Relaxed structures from a DFT study of interstitial H in a stack of amorphous SiO2 between Mo(110) electrodes with 1.8 more O per nm²

They can include metastable forms and reference structures, such as a clean host or a free molecule. Learned potentials proposed many of the starting structures, and made any amorphous part.

A periodic cell (HMo80O88Si42, net moment 1 μB), relaxed in r2SCAN:
211
Lattice="10.3305 0 0 -0.961 10.8722 0 0.6395 -0.0669 28.3016" pbc="T T T"
Mo 0.25 2.495 0.026
Mo 8.008 3.09 0.047
Mo 5.302 3.785 0.042
Mo 2.782 4.291 0.023
Mo 5.084 6.425 0.015
Mo -0.261 7.756 0.015
Mo 8.192 0.435 0.069
Mo 2.966 1.715 0.102
Mo 2.429 7.196 0.055
Mo 7.337 8.524 0.102
Mo 2.086 9.83 0.083
Mo -0.436 10.737 0.059
Mo 7.708 5.81 0.154
Mo 4.392 -0.006 2.159
Mo 9.374 1.384 2.214
Mo 6.74 2.087 2.207
Mo 4.149 2.735 2.232
Mo 1.456 3.438 2.218
Mo 9.151 4.102 2.241
Mo 6.514 4.792 2.211
Mo 3.87 5.472 2.179
Mo 1.208 6.148 2.231
Mo 8.92 6.816 2.21
Mo 6.225 7.524 2.182
Mo 3.63 8.174 2.21
Mo 0.979 8.886 2.189
Mo 8.683 9.534 2.177
Mo 6.016 10.261 2.188
Mo 1.693 0.737 2.269
Mo 8.192 0.379 4.43
Mo 5.556 1.045 4.437
Mo 2.901 1.712 4.444
Mo 7.959 3.084 4.444
Mo 2.665 4.44 4.443
Mo 7.704 5.807 4.441
Mo 5.053 6.48 4.434
Mo 2.427 7.166 4.431
Mo -0.219 7.847 4.439
Mo 7.466 8.532 4.419
Mo 4.832 9.196 4.417
Mo 2.185 9.884 4.442
Mo -0.469 10.578 4.442
Mo 0.248 2.433 4.474
Mo 5.307 3.76 4.46
Mo 0.023 5.139 4.475
Mo 4.373 0.028 6.617
Mo 6.277 7.52 6.617
Mo 1.004 8.875 6.635
Mo 1.682 0.736 6.696
Mo 9.386 1.398 6.726
Mo 6.739 2.068 6.705
Mo 4.088 2.753 6.698
Mo 1.456 3.428 6.684
Mo 9.133 4.124 6.708
Mo 6.502 4.766 6.656
Mo 3.838 5.48 6.671
Mo 1.218 6.139 6.716
Mo 8.893 6.856 6.672
Mo 3.629 8.164 6.675
Mo 8.681 9.563 6.694
Mo 6.039 10.205 6.655
Mo 5.142 6.464 8.748
Mo 5.582 0.999 8.764
Mo 2.962 1.63 8.782
Mo -0.029 5.088 8.819
Mo 7.695 5.917 8.787
Mo -0.249 7.887 8.847
Mo 4.837 9.265 8.763
Mo 2.181 9.899 8.758
Mo 8.242 0.449 8.856
Mo 0.172 2.541 8.938
Mo 7.837 3.085 8.908
Mo 5.228 3.913 8.945
Mo 2.488 7.269 8.935
Mo -0.409 10.399 8.906
Mo 2.594 4.346 8.96
Mo 7.357 8.577 8.956
O 1.85 2.713 10.041
O 9.344 6.286 10.315
O 9.819 0.703 10.384
O 4.105 6.946 10.526
O 6.447 3.206 10.593
Si 1.191 8.762 10.819
Si 4.256 5.337 10.917
O 7.074 8.457 10.883
O 2.681 4.997 11.35
Si 9.796 6.536 11.893
O 0.675 7.619 11.891
O 1.743 9.881 11.883
Si 9.782 0.615 12.03
Si 6.519 3.939 12.052
O 5.275 4.978 12.181
O 8.1 4.448 12.28
O 0.23 5.18 12.433
Si 7.611 8.593 12.387
O 8.374 10.025 12.518
O 0.902 0.856 12.634
O 8.885 1.836 12.579
Si 1.777 4.721 12.666
O 8.58 7.293 12.689
O 4.042 9.92 13.035
O 1.956 3.173 13.076
Si 8.352 3.16 13.331
Si 2.451 10.127 13.3
O 6.706 2.929 13.351
O 6.405 8.681 13.472
Si 1.761 1.692 13.69
O 3.095 0.776 13.841
O 2.393 5.591 13.865
Si 5.127 9.404 14.128
O 1.987 9.055 14.447
O 9.232 3.484 14.648
H 6.682 5.989 14.565
O 5.487 10.749 14.962
O 0.996 1.92 15.116
O 4.394 8.328 15.094
O 5.351 2.373 15.511
Si 2.393 5.34 15.459
Si 2.861 8.337 15.625
Si 0.108 3.15 15.729
O 3.767 4.559 15.823
O 1.081 4.456 15.9
Si 6.252 1.094 15.979
O 2.358 6.85 16.051
O 7.744 1.58 16.344
Si 4.914 3.622 16.451
O 6.282 4.427 16.877
O 2.782 9.264 16.945
O 9.819 2.703 17.181
O 5.567 0.629 17.375
O 5.245 6.777 17.373
Si 8.702 1.584 17.637
O 0.348 9.813 17.708
O 9.365 0.13 17.845
O 4.293 2.98 17.806
Si 6.406 5.694 17.88
O 7.956 6.158 18.096
Si 1.901 9.987 18.07
O 3.155 0.692 18.276
Si 4.552 1.48 18.329
Si 9.389 10.029 18.65
Si 4.472 6.644 18.832
O 2.908 6.197 18.919
O 8.723 8.568 18.85
O 7.841 1.811 19.018
O 0.195 6.601 19.103
Si 8.928 6.989 19.138
O 5.585 5.507 19.321
O 2.218 9.309 19.48
O 4.708 8.049 19.553
O 5.27 1.552 19.774
Si 1.594 6.273 19.909
Si 6.804 1.127 20.092
O 5.876 10.371 20.122
O 9.825 10.709 20.067
O 8.376 6.704 20.625
O 1.393 4.872 20.696
Si 5.204 9.026 20.725
Si 2.318 8.934 21.034
O 1.967 7.352 21.063
O 7.155 1.649 21.571
O 6.355 8.277 21.572
O 3.822 9.293 21.569
Si -0.201 10.525 21.657
Si 7.401 7.062 21.847
O 1.173 9.698 21.867
Si 1.265 4.342 22.214
O 8.796 9.789 22.223
O 6.578 5.755 22.261
O 10.269 3.405 22.356
O 0.994 1.018 22.488
O 2.52 3.362 22.618
Si 7.429 1.548 23.142
O 8.279 7.468 23.148
O 4.893 4.186 23.242
Si 10.365 2.058 23.274
O 1.241 5.577 23.271
O 8.982 1.237 23.432
Si 5.781 5.467 23.619
Si 8.435 9.008 23.595
O 7.229 2.999 23.79
Si 3.563 3.524 23.841
O 6.486 0.474 23.901
O 4.846 6.691 24.067
O 7.103 9.396 24.439
O 9.76 9.224 24.512
O 3.983 2.24 24.738
O 4.385 9.101 24.726
O 0.503 2.55 24.754
Si 1.763 5.649 24.825
O 2.95 4.556 24.922
O 6.785 5.214 24.89
Si 5.686 10.075 24.898
O 2.453 7.135 25.054
Si 7.234 3.702 25.224
Si 4.043 7.57 25.151
O 0.46 5.083 25.687
O 8.659 3.538 25.986
Si 10.378 3.463 26.063
Si 9.853 9.267 26.102
O 6.083 3.006 26.16
Si 4.484 2.362 26.314
O 5.72 10.467 26.479
O 4.603 7.404 26.704
O 9.245 7.892 26.75
O 1.008 9.37 26.814
O 9.081 10.549 26.751
O 2.438 5.568 27.224
Mo 5.477 9.087 28.146
Mo 6.166 0.855 28.234
Mo 0.736 5.127 28.279

A periodic cell (HMo80O88Si42), relaxed in r2SCAN:
211
Lattice="10.3305 0 0 -0.961 10.8722 0 0.6395 -0.0669 28.3016" pbc="T T T"
Mo 0.263 2.484 0.019
Mo 8.021 3.078 0.044
Mo 5.315 3.773 0.039
Mo 2.794 4.277 0.019
Mo 5.097 6.414 0.013
Mo -0.243 7.756 0.001
Mo -0.421 10.735 0.042
Mo 8.206 0.421 0.066
Mo 2.981 1.703 0.099
Mo 7.724 5.8 0.147
Mo 2.444 7.181 0.051
Mo 7.351 8.514 0.107
Mo 2.099 9.814 0.082
Mo 9.392 1.371 2.206
Mo 6.757 2.078 2.204
Mo 4.164 2.722 2.225
Mo 1.473 3.429 2.208
Mo 9.168 4.092 2.236
Mo 6.531 4.782 2.205
Mo 3.889 5.464 2.179
Mo 1.225 6.14 2.225
Mo 8.934 6.802 2.209
Mo 6.241 7.511 2.176
Mo 3.649 8.163 2.209
Mo 0.998 8.878 2.179
Mo 8.7 9.515 2.176
Mo 6.033 10.251 2.188
Mo 3.453 10.855 2.155
Mo 1.711 0.724 2.264
Mo 8.213 0.369 4.421
Mo 5.576 1.032 4.437
Mo 2.919 1.701 4.435
Mo 7.976 3.072 4.431
Mo 2.682 4.428 4.434
Mo 7.716 5.801 4.44
Mo 5.073 6.467 4.429
Mo 2.442 7.158 4.423
Mo -0.204 7.829 4.437
Mo 7.477 8.524 4.418
Mo 4.862 9.178 4.426
Mo 2.204 9.871 4.436
Mo -0.453 10.564 4.434
Mo 0.261 2.42 4.471
Mo 5.326 3.752 4.454
Mo 0.04 5.123 4.464
Mo 4.403 0.011 6.609
Mo 6.525 4.75 6.641
Mo 1.026 8.866 6.614
Mo 1.705 0.728 6.689
Mo 9.4 1.385 6.715
Mo 6.766 2.045 6.692
Mo 4.112 2.734 6.683
Mo 1.466 3.422 6.67
Mo 9.148 4.135 6.711
Mo 3.846 5.478 6.651
Mo 1.238 6.128 6.704
Mo 8.926 6.862 6.65
Mo 6.32 7.493 6.67
Mo 3.647 8.147 6.673
Mo 8.702 9.554 6.672
Mo 6.049 10.192 6.66
Mo 5.126 6.437 8.733
Mo 2.225 9.887 8.736
Mo 8.293 0.376 8.841
Mo 5.664 1.02 8.828
Mo 2.981 1.61 8.76
Mo 5.211 3.853 8.835
Mo -0.016 5.088 8.803
Mo -0.251 7.844 8.815
Mo 4.861 9.31 8.802
Mo 0.194 2.478 8.929
Mo 7.882 3.126 8.908
Mo 2.573 4.319 8.93
Mo 2.498 7.244 8.909
Mo 7.369 8.566 8.945
Mo -0.377 10.373 8.888
Mo 7.674 5.74 9.021
O 1.877 2.695 10.027
O 9.937 0.708 10.341
O 9.382 6.346 10.311
O 6.399 2.985 10.452
O 4.03 6.918 10.482
Si 1.185 8.861 10.785
Si 4.142 5.307 10.873
O 6.934 8.36 10.862
Si 6.761 4.503 11.152
O 2.612 4.982 11.4
O 5.332 4.948 11.941
Si 9.81 6.644 11.889
O 0.692 7.708 11.867
O 1.751 9.965 11.857
Si 9.764 0.623 11.982
O 8.931 1.94 12.348
Si 7.507 8.601 12.342
O 7.811 4.31 12.425
O 0.15 5.258 12.449
O 8.204 10.066 12.384
Si 1.672 4.708 12.687
O 8.558 7.359 12.652
O 0.795 0.728 12.803
O 1.753 3.138 13.026
O 4.024 9.97 13.055
Si 8.261 3.035 13.327
Si 2.432 10.19 13.291
O 6.356 8.686 13.484
Si 1.689 1.682 13.73
O 3.08 0.845 13.82
O 6.911 2.275 13.792
H 6.107 2.788 13.909
O 2.331 5.524 13.898
Si 5.076 9.4 14.156
O 1.934 9.117 14.427
O 9.254 3.416 14.573
O 4.311 8.286 15.055
O 5.396 10.691 15.079
O 1.029 1.942 15.197
Si 2.295 5.358 15.501
O 5.207 2.396 15.569
Si 2.787 8.364 15.602
Si 10.388 3.149 15.733
O 0.981 4.489 15.94
O 3.666 4.596 15.923
Si 6.193 1.123 15.991
O 2.243 6.892 16.03
O 7.673 1.611 16.382
Si 4.806 3.646 16.538
O 6.205 4.429 16.899
O 2.743 9.301 16.92
O 9.76 2.713 17.185
O 5.521 0.685 17.411
O 5.217 6.794 17.373
Si 8.65 1.595 17.653
O 0.313 9.85 17.688
O 9.311 0.135 17.842
O 4.218 3.003 17.9
Si 6.369 5.705 17.887
O 7.924 6.154 18.09
Si 1.864 9.993 18.069
O 3.127 0.685 18.349
Si 4.512 1.495 18.392
Si 9.351 10.04 18.633
Si 4.438 6.665 18.829
O 8.705 8.568 18.823
O 2.876 6.208 18.91
O 7.817 1.823 19.049
O 0.165 6.594 19.105
Si 8.9 6.991 19.126
O 5.55 5.532 19.33
O 4.673 8.071 19.544
O 2.157 9.253 19.455
O 5.247 1.563 19.829
Si 1.566 6.269 19.908
Si 6.785 1.132 20.118
O 5.852 10.376 20.134
O 9.783 10.712 20.057
O 8.34 6.723 20.612
O 1.376 4.865 20.694
Si 5.169 9.034 20.726
Si 2.279 8.923 21.02
O 1.943 7.338 21.073
O 7.159 1.64 21.594
O 6.309 8.273 21.577
O 3.778 9.304 21.554
Si -0.235 10.527 21.642
Si 7.37 7.067 21.839
O 1.135 9.692 21.846
Si 1.256 4.338 22.213
O 8.765 9.797 22.221
O 6.565 5.75 22.255
O 10.259 3.404 22.364
O 0.975 1.016 22.477
O 2.514 3.359 22.616
O 8.256 7.47 23.136
Si 7.429 1.547 23.163
O 4.891 4.178 23.243
Si 10.36 2.055 23.28
O 1.235 5.571 23.273
O 8.98 1.235 23.463
Si 5.776 5.463 23.617
Si 8.42 9.006 23.591
O 7.233 3.006 23.793
Si 3.559 3.518 23.838
O 6.479 0.48 23.923
O 4.84 6.687 24.064
O 7.093 9.392 24.443
O 9.75 9.21 24.503
O 3.981 2.235 24.736
O 4.377 9.099 24.728
O 0.513 2.549 24.755
Si 1.762 5.645 24.824
O 2.948 4.551 24.919
O 6.784 5.219 24.889
Si 5.679 10.07 24.905
O 2.45 7.13 25.056
Si 7.238 3.709 25.226
Si 4.041 7.565 25.151
O 0.464 5.082 25.694
O 8.664 3.542 25.987
Si 10.384 3.459 26.065
Si 9.853 9.254 26.092
O 6.086 3.009 26.156
Si 4.491 2.356 26.309
O 5.719 10.455 26.487
O 4.608 7.398 26.702
O 9.249 7.88 26.748
O 9.091 10.54 26.744
O 1.01 9.354 26.801
O 2.453 5.555 27.219
Mo 5.492 9.071 28.146
Mo 6.175 0.843 28.234
Mo 0.75 5.121 28.274

A periodic cell (HMo80O88Si42), relaxed in r2SCAN:
211
Lattice="10.3305 0 0 -0.961 10.8722 0 0.6395 -0.0669 28.3016" pbc="T T T"
Mo 0.268 2.461 -0.001
Mo 8.028 3.103 0.045
Mo 5.345 3.781 0.05
Mo 2.805 4.299 0.037
Mo 5.139 6.45 0.021
Mo 2.483 7.199 0.047
Mo 7.412 8.558 0.043
Mo -0.43 10.704 0.035
Mo 8.191 0.479 0.122
Mo 2.981 1.723 0.098
Mo 7.764 5.884 0.101
Mo -0.082 7.787 0.053
Mo 2.131 9.86 0.145
Mo 4.423 0.003 2.165
Mo 9.404 1.391 2.209
Mo 6.763 2.109 2.227
Mo 4.173 2.737 2.232
Mo 1.483 3.436 2.212
Mo 9.177 4.115 2.226
Mo 6.546 4.801 2.21
Mo 3.908 5.478 2.184
Mo 1.248 6.142 2.236
Mo 8.942 6.817 2.199
Mo 6.268 7.528 2.173
Mo 3.667 8.177 2.222
Mo 1.019 8.883 2.217
Mo 8.718 9.525 2.177
Mo 6.051 10.26 2.184
Mo 1.71 0.734 2.261
Mo 8.226 0.385 4.428
Mo 5.591 1.052 4.445
Mo 2.935 1.719 4.443
Mo 7.994 3.092 4.434
Mo 2.699 4.443 4.438
Mo 7.733 5.82 4.439
Mo 5.089 6.489 4.433
Mo 2.462 7.17 4.435
Mo -0.191 7.847 4.443
Mo 7.489 8.541 4.422
Mo 4.873 9.197 4.439
Mo 2.219 9.886 4.448
Mo -0.439 10.586 4.45
Mo 0.276 2.435 4.476
Mo 5.34 3.778 4.459
Mo 0.053 5.141 4.464
Mo 4.412 0.024 6.622
Mo 6.535 4.767 6.647
Mo 1.039 8.88 6.625
Mo 1.715 0.742 6.7
Mo 9.407 1.404 6.722
Mo 6.774 2.061 6.697
Mo 4.123 2.747 6.69
Mo 1.475 3.439 6.675
Mo 9.159 4.15 6.714
Mo 3.858 5.494 6.663
Mo 1.25 6.145 6.706
Mo 8.936 6.876 6.654
Mo 6.332 7.508 6.679
Mo 3.662 8.164 6.683
Mo 8.714 9.569 6.68
Mo 6.06 10.209 6.673
Mo 5.131 6.45 8.745
Mo 8.307 0.395 8.847
Mo 2.999 1.628 8.766
Mo 5.224 3.869 8.838
Mo -0.007 5.105 8.808
Mo -0.24 7.86 8.822
Mo 4.875 9.329 8.81
Mo 2.245 9.908 8.75
Mo 5.684 1.047 8.851
Mo 0.208 2.493 8.934
Mo 7.901 3.144 8.913
Mo 2.583 4.339 8.929
Mo 2.507 7.257 8.923
Mo 7.382 8.575 8.947
Mo -0.366 10.392 8.889
Mo 7.682 5.747 9.03
O 1.892 2.714 10.028
O 9.386 6.358 10.313
O 9.949 0.711 10.353
O 6.396 2.965 10.446
O 4.041 6.921 10.501
Si 1.189 8.833 10.791
Si 4.145 5.307 10.882
O 6.921 8.352 10.859
Si 6.762 4.486 11.151
O 2.615 4.987 11.411
O 1.747 9.966 11.841
O 5.336 4.931 11.945
Si 9.8 6.64 11.898
O 0.674 7.714 11.899
Si 9.761 0.606 11.991
Si 7.495 8.588 12.34
O 8.901 1.904 12.362
O 7.809 4.286 12.425
O 0.142 5.25 12.445
O 8.215 10.04 12.375
Si 1.663 4.703 12.688
O 8.535 7.337 12.655
O 0.778 0.718 12.835
O 1.738 3.131 13.018
O 4.018 9.967 13.046
Si 8.256 3.017 13.337
Si 2.426 10.191 13.278
O 6.348 8.691 13.486
Si 1.687 1.682 13.736
O 3.08 0.848 13.806
O 6.9 2.284 13.828
H 6.096 2.804 13.904
O 2.313 5.515 13.906
Si 5.064 9.402 14.154
O 1.923 9.123 14.416
O 9.263 3.395 14.573
O 4.295 8.289 15.051
O 5.376 10.692 15.08
O 1.05 1.949 15.211
Si 2.279 5.359 15.509
O 5.18 2.392 15.575
Si 2.77 8.369 15.595
Si 10.389 3.142 15.743
O 3.652 4.602 15.93
Si 6.176 1.125 15.992
O 0.967 4.491 15.956
O 2.226 6.897 16.027
O 7.658 1.607 16.39
Si 4.787 3.644 16.543
O 6.194 4.417 16.902
O 2.719 9.305 16.915
O 9.753 2.698 17.189
O 5.211 6.787 17.343
O 5.505 0.687 17.415
Si 8.633 1.593 17.663
O 0.288 9.863 17.684
O 9.28 0.13 17.871
O 4.197 3.006 17.905
Si 6.364 5.706 17.871
O 7.923 6.15 18.062
Si 1.841 9.996 18.065
O 3.109 0.685 18.352
Si 4.494 1.496 18.393
Si 9.333 10.033 18.644
Si 4.431 6.677 18.8
O 8.703 8.553 18.827
O 2.874 6.204 18.893
O 7.798 1.842 19.055
O 0.163 6.574 19.094
Si 8.899 6.972 19.109
O 5.551 5.562 19.32
O 4.649 8.103 19.484
O 2.121 9.25 19.451
O 5.225 1.567 19.832
Si 1.567 6.255 19.896
Si 6.765 1.145 20.119
O 5.843 10.389 20.122
O 9.771 10.691 20.073
O 8.332 6.68 20.589
O 1.387 4.851 20.687
Si 5.156 9.039 20.685
Si 2.269 8.911 21.011
O 1.942 7.324 21.061
O 6.302 8.258 21.509
O 3.772 9.295 21.53
O 7.127 1.645 21.602
Si -0.238 10.505 21.656
Si 7.337 7.038 21.792
O 1.131 9.669 21.858
Si 1.26 4.32 22.205
O 6.511 5.738 22.213
O 8.768 9.772 22.245
O 10.263 3.383 22.341
O 0.973 0.994 22.489
O 2.517 3.343 22.618
O 8.201 7.437 23.105
Si 7.415 1.551 23.168
Si 10.348 2.042 23.269
O 4.894 4.164 23.258
O 1.227 5.55 23.27
O 8.967 1.218 23.443
Si 5.763 5.468 23.603
Si 8.36 8.963 23.581
O 7.255 3.013 23.798
Si 3.559 3.502 23.844
O 6.458 0.498 23.939
O 4.828 6.692 24.056
O 7.027 9.365 24.406
O 9.652 9.102 24.556
O 3.983 2.224 24.747
O 0.486 2.546 24.744
O 4.334 9.105 24.726
Si 1.762 5.632 24.819
O 2.948 4.541 24.918
O 6.799 5.245 24.855
Si 5.639 10.071 24.902
O 2.439 7.119 25.049
Si 4.026 7.564 25.148
Si 7.244 3.739 25.219
O 0.478 5.073 25.706
O 8.662 3.578 25.998
O 6.078 3.065 26.146
Si 10.382 3.452 26.065
Si 9.776 9.015 26.133
Si 4.507 2.367 26.315
O 5.709 10.442 26.484
O 4.606 7.403 26.695
O 9.294 7.59 26.8
O 0.921 9.295 26.771
O 8.834 10.104 26.937
O 2.483 5.561 27.22
Mo 6.171 0.866 28.234
Mo 5.507 9.094 28.15
Mo 0.787 5.094 28.278

A periodic cell (HMo80O88Si42), relaxed in r2SCAN:
211
Lattice="10.3305 0 0 -0.961 10.8722 0 0.6395 -0.0669 28.3016" pbc="T T T"
Mo 7.977 3.131 0.05
Mo 5.099 6.461 0.04
Mo 2.444 7.212 0.049
Mo 8.138 0.488 0.126
Mo 2.933 1.751 0.092
Mo 5.3 3.806 0.056
Mo 2.749 4.321 0.053
Mo 7.728 5.911 0.109
Mo -0.1 7.8 0.117
Mo 7.356 8.584 0.076
Mo -0.477 10.73 0.05
Mo 2.085 9.881 0.163
Mo 4.376 0.025 2.173
Mo 9.355 1.417 2.223
Mo 6.716 2.129 2.237
Mo 4.126 2.755 2.234
Mo 1.439 3.452 2.222
Mo 9.126 4.131 2.236
Mo 6.498 4.815 2.231
Mo 3.863 5.5 2.197
Mo 8.89 6.83 2.225
Mo 6.218 7.549 2.189
Mo 3.614 8.198 2.238
Mo 0.974 8.898 2.244
Mo 8.668 9.548 2.2
Mo 6.002 10.286 2.2
Mo 1.657 0.756 2.272
Mo 1.202 6.153 2.257
Mo 8.177 0.408 4.446
Mo 2.654 4.459 4.449
Mo 5.54 1.084 4.457
Mo 2.887 1.746 4.454
Mo 0.222 2.455 4.496
Mo 7.947 3.117 4.454
Mo 5.292 3.805 4.476
Mo 0.006 5.159 4.482
Mo 7.686 5.843 4.463
Mo 5.044 6.507 4.46
Mo 2.416 7.187 4.455
Mo -0.238 7.872 4.469
Mo 7.441 8.563 4.45
Mo 4.824 9.22 4.452
Mo 2.169 9.913 4.464
Mo -0.487 10.61 4.472
Mo 4.351 0.042 6.621
Mo 1.67 0.759 6.725
Mo 6.721 2.076 6.725
Mo 4.083 2.767 6.706
Mo 1.429 3.46 6.686
Mo 9.093 4.174 6.74
Mo 6.507 4.798 6.697
Mo 3.814 5.526 6.694
Mo 1.198 6.163 6.719
Mo 8.888 6.885 6.695
Mo 6.294 7.532 6.707
Mo 3.609 8.196 6.687
Mo 0.989 8.901 6.655
Mo 8.662 9.6 6.714
Mo 5.989 10.26 6.677
Mo 9.356 1.431 6.754
Mo 2.98 1.651 8.786
Mo 5.187 3.9 8.842
Mo -0.052 5.119 8.811
Mo 5.047 6.482 8.765
Mo 4.814 9.371 8.789
Mo 2.211 9.951 8.79
Mo 8.265 0.378 8.917
Mo 5.641 1.131 8.924
Mo 0.16 2.515 8.94
Mo 7.886 3.205 8.948
Mo 2.523 4.372 8.934
Mo -0.242 7.88 8.87
Mo 7.335 8.655 8.87
Mo -0.402 10.409 8.931
Mo 2.454 7.287 8.955
Mo 7.612 5.794 9.265
O 1.847 2.713 10.016
O 9.451 6.349 10.345
O 9.867 0.629 10.448
O 6.264 2.798 10.391
O 3.999 6.884 10.565
O 7.148 7.728 10.664
Si 4.095 5.263 10.89
Si 1.235 8.773 10.865
Si 6.677 4.224 11.284
O 2.572 4.909 11.416
Si 9.85 6.563 11.942
O 1.884 9.864 11.904
O 5.233 4.786 11.979
O 0.67 7.69 11.998
Si 9.619 0.335 12.057
Si 7.459 8.205 12.185
O 8.089 9.704 12.229
O 8.601 1.474 12.541
O 0.118 5.158 12.468
O 7.442 3.77 12.671
Si 1.616 4.551 12.672
O 8.541 7.1 12.735
O 1.505 2.964 12.852
O 0.611 0.495 12.961
O 6.109 8.194 13.074
O 4.113 10.057 13.213
Si 2.503 10.26 13.338
Si 8.043 2.582 13.582
O 3.042 0.922 13.674
Si 1.569 1.586 13.689
H 4.979 4.047 13.802
O 2.318 5.253 13.929
Si 5.13 9.065 14.02
O 6.909 1.804 14.432
O 9.168 3.171 14.607
O 4.726 3.514 14.569
O 1.972 9.354 14.586
O 4.198 8.06 14.896
O 6.063 10.037 14.918
O 1.061 1.941 15.197
Si 6.798 0.639 15.539
Si 2.073 5.437 15.515
Si 2.748 8.339 15.592
Si 10.344 3.078 15.738
O 1.834 7.013 15.784
O 0.802 4.498 15.925
Si 4.707 4.078 16.065
O 5.393 0.665 16.319
O 3.454 5.087 16.269
O 6.155 4.746 16.491
O 7.915 0.909 16.637
O 4.38 2.917 17.127
O 2.997 8.996 17.061
O 9.73 2.667 17.193
O 5.303 7.071 17.393
Si 4.684 1.418 17.565
Si 6.356 5.82 17.685
O 3.303 0.612 17.791
Si 8.93 1.37 17.769
O 9.941 0.145 17.913
O 7.915 6.183 17.997
O 0.646 9.424 17.99
Si 2.168 9.912 18.104
O 2.856 6.313 18.783
Si 4.446 6.666 18.754
Si 9.651 9.874 18.783
O 5.546 1.448 18.944
O 8.745 8.539 18.897
O 5.471 5.389 19.032
O 0.142 6.502 19.015
Si 8.896 6.934 19.081
O 8.142 1.575 19.183
O 2.641 9.743 19.636
Si 1.573 6.349 19.8
O 4.713 7.858 19.772
Si 6.775 1.047 19.911
O 5.777 10.304 20.091
O -0.303 10.548 20.202
O 8.34 6.589 20.559
O 1.526 4.984 20.67
O 1.838 7.562 20.838
Si 5.241 8.959 20.803
Si 2.444 9.047 21.084
O 6.686 1.666 21.422
O 6.511 8.338 21.575
Si 7.415 7.008 21.797
O 3.928 9.164 21.757
Si -0.065 10.481 21.797
O 1.37 9.773 22.041
Si 1.319 4.388 22.149
O 10.315 3.458 22.184
O 6.461 5.779 22.171
O 8.954 9.705 22.343
O 1.014 1.035 22.538
O 2.532 3.373 22.585
O 8.868 1.297 22.877
Si 7.276 1.542 22.93
Si 10.258 2.099 23.082
O 8.294 7.343 23.117
O 4.889 4.161 23.248
O 1.264 5.592 23.243
Si 5.754 5.47 23.576
Si 8.434 8.87 23.615
O 6.508 0.406 23.796
O 7.2 2.913 23.77
Si 3.551 3.502 23.829
O 4.824 6.669 24.087
O 7.091 9.32 24.41
O 10.543 2.541 24.622
O 9.697 8.97 24.627
O 3.958 2.209 24.721
O 4.372 9.088 24.723
O 6.828 5.207 24.779
Si 1.75 5.63 24.812
O 2.924 4.521 24.916
Si 5.686 10.051 24.854
O 2.437 7.114 25.061
Si 7.194 3.686 25.168
Si 4.022 7.565 25.157
O 0.439 5.05 25.649
Si 10.3 3.435 25.999
O 8.581 3.572 26.011
O 6.008 3.091 26.125
Si 9.753 8.976 26.201
Si 4.464 2.347 26.298
O 5.724 10.474 26.431
O 4.579 7.418 26.718
O 0.893 9.28 26.835
O 9.247 7.566 26.888
O 8.802 10.094 26.948
O 2.426 5.576 27.219
Mo 5.462 9.13 28.136
Mo 6.145 0.88 28.226
Mo 0.853 2.413 28.279
Mo 0.743 5.096 28.286
